Relaxed structures: Fm-3m Al(111) on Pm-3m TiIr3(111)

4 cells of Al(111) on 1 of TiIr3(111), with [01-1] along [10-1]; the film is strained by −3.4% and −3.4% in the plane and +2.8% along its normal. The learned potential PET-MAD placed the film on the substrate, for up to three pairs of terminations. DFT then relaxed up to 6 Å on each side of the interface, with the rest of the substrate held and the rest of the film rigid, and the same atoms of each slab alone.

The interface (24 Al, 18 Ir and 6 Ti atoms), relaxed in r2SCAN+rVV10:
48
Lattice="5.4317 0 0 -2.7159 4.704 0 0 0 38.4" pbc="T T F"
Ir -0.001 1.583 6.764
Ir -1.341 3.908 6.764
Ir 1.342 3.908 6.764
Ti 2.719 1.567 6.862
Ir 1.356 0.784 8.936
Ir 4.077 0.782 8.935
Ti -0.005 3.139 8.88
Ir 2.717 3.139 8.935
Ti 0 0 11.155
Ir 2.716 0 11.155
Ir -1.358 2.352 11.155
Ir 1.358 2.352 11.155
Ti 2.722 1.565 13.329
Ir 0.005 1.568 13.373
Ir -1.35 3.916 13.377
Ir 1.361 3.916 13.373
Ir 1.372 0.784 15.579
Ir 4.077 0.782 15.573
Ti 0.007 3.133 15.626
Ir 2.723 3.124 15.579
Ti -2.705 4.699 17.605
Ir 2.727 0.005 17.859
Ir 1.378 2.341 17.857
Ir 4.076 2.34 17.859
Al 0.008 3.132 19.835
Al 1.354 0.772 19.904
Al 4.091 0.775 19.905
Al 2.725 3.146 19.904
Al -0.003 1.576 22.235
Al 2.71 1.573 22.246
Al -1.355 3.92 22.234
Al 1.351 3.92 22.235
Al 2.692 0.016 24.595
Al 5.408 0.016 24.595
Al 1.334 2.368 24.595
Al 4.05 2.368 24.595
Al 1.334 0.8 26.955
Al 4.05 0.8 26.955
Al -0.024 3.152 26.955
Al 2.692 3.152 26.955
Al -0.02 1.583 29.318
Al 2.696 1.583 29.318
Al -1.377 3.935 29.318
Al 1.338 3.935 29.318
Al 2.698 0.01 31.691
Al 5.414 0.01 31.691
Al 1.34 2.362 31.691
Al 4.056 2.362 31.691

The slab of Pm-3m TiIr3(111) alone (18 Ir and 6 Ti atoms), relaxed in r2SCAN+rVV10:
24
Lattice="5.4317 0 0 -2.7159 4.704 0 0 0 24" pbc="T T F"
Ir -0.001 1.583 6.502
Ir -1.341 3.908 6.503
Ir 1.342 3.908 6.503
Ti 2.719 1.567 6.6
Ti -0.005 3.139 8.618
Ir 1.356 0.784 8.674
Ir 4.077 0.782 8.674
Ir 2.717 3.139 8.673
Ti 0 0 10.893
Ir 2.716 0 10.893
Ir -1.358 2.352 10.893
Ir 1.358 2.352 10.893
Ir 0.004 1.564 13.113
Ti 2.716 1.568 13.071
Ir -1.355 3.918 13.118
Ir 1.363 3.919 13.113
Ir 1.355 0.774 15.328
Ir 4.088 0.775 15.331
Ti 0.007 3.132 15.345
Ir 2.723 3.144 15.328
Ti -2.71 4.7 17.448
Ir -1.318 2.364 17.479
Ir 1.357 2.352 17.485
Ir 0.009 4.663 17.479

The strained slab of Fm-3m Al(111) alone (24 Al atoms), relaxed in r2SCAN+rVV10:
24
Lattice="5.4317 0 0 -2.7159 4.704 0 0 0 25.6" pbc="T T F"
Al 1.361 0.789 6.814
Al 4.077 0.789 6.814
Al 0.003 3.141 6.814
Al 2.719 3.141 6.814
Al 0.011 1.571 9.23
Al 2.727 1.571 9.23
Al -1.347 3.923 9.23
Al 1.369 3.923 9.23
Al 0.001 0.011 11.616
Al 2.717 0.011 11.616
Al -1.357 2.363 11.616
Al 1.359 2.363 11.616
Al 1.359 0.795 13.976
Al 4.075 0.795 13.976
Al 0.001 3.147 13.976
Al 2.717 3.147 13.976
Al 0.006 1.578 16.339
Al 2.722 1.578 16.339
Al -1.352 3.93 16.339
Al 1.364 3.93 16.339
Al 0.008 0.005 18.712
Al 2.724 0.005 18.712
Al -1.35 2.357 18.712
Al 1.366 2.357 18.712
